Relaxed structures from a DFT study of one Cr atom on free-standing monolayer h-BN with a single B vacancy, at 6% biaxial tension

They can include metastable forms and reference structures, such as a clean host or a free molecule. Learned potentials proposed many of the starting structures, and made any amorphous part.

A slab (B35CrN36, net moment 1 μB), relaxed in r2SCAN+rVV10:
72
Lattice="15.8962 0 0 -7.9481 13.7665 0 0 0 14" pbc="T T F"
B 7.947 0.001 6.659
N 2.664 1.539 6.695
N 5.311 1.532 6.668
N 7.947 1.531 6.661
N 10.582 1.532 6.668
N 13.229 1.539 6.695
B 3.983 2.3 6.677
B 6.627 2.298 6.663
B 9.267 2.298 6.663
B 11.911 2.3 6.677
B -1.346 2.387 6.694
B 1.343 2.387 6.694
N 3.981 3.835 6.668
N 6.625 3.826 6.664
N 9.268 3.826 6.664
N 11.912 3.835 6.668
N -1.349 3.892 6.664
N 1.346 3.892 6.664
B -2.668 4.623 6.661
B -0.001 4.634 6.662
B 2.665 4.623 6.661
B 5.303 4.591 6.663
B 7.947 4.589 6.663
B 10.591 4.591 6.663
N -2.657 6.137 6.658
N -0.001 6.144 6.657
N 2.654 6.137 6.658
N 5.299 6.118 6.661
N 7.947 6.115 6.664
N 10.595 6.118 6.661
B -1.328 6.896 6.656
B 1.326 6.896 6.656
B 3.974 6.883 6.659
B 6.623 6.878 6.663
B 9.271 6.878 6.663
B 11.92 6.883 6.659
N -3.963 8.399 6.658
N -1.322 8.415 6.656
N 1.32 8.415 6.656
N 3.96 8.399 6.658
N 6.617 8.4 6.668
N 9.277 8.4 6.668
B -5.28 9.146 6.661
B 5.277 9.146 6.661
B -2.641 9.169 6.657
B -0.001 9.178 6.655
B 2.638 9.169 6.656
B 7.947 9.166 6.677
N -5.253 10.654 6.664
N -2.628 10.695 6.658
N -0.001 10.703 6.656
N 2.626 10.695 6.657
N 5.25 10.654 6.664
N 7.947 10.688 6.695
B -6.554 11.409 6.694
B -3.937 11.45 6.662
B 3.934 11.45 6.662
B 6.552 11.409 6.694
B -1.314 11.468 6.657
B 1.311 11.468 6.656
N -3.905 12.987 6.664
N -1.307 12.998 6.658
N 1.305 12.998 6.658
N 3.903 12.987 6.664
B -5.21 13.737 6.694
B 5.207 13.737 6.694
B -2.613 13.765 6.661
B 2.61 13.765 6.661
N -0.001 1.765 6.756
N -6.421 12.884 6.757
N 6.418 12.884 6.757
Cr -0.001 0 7.345
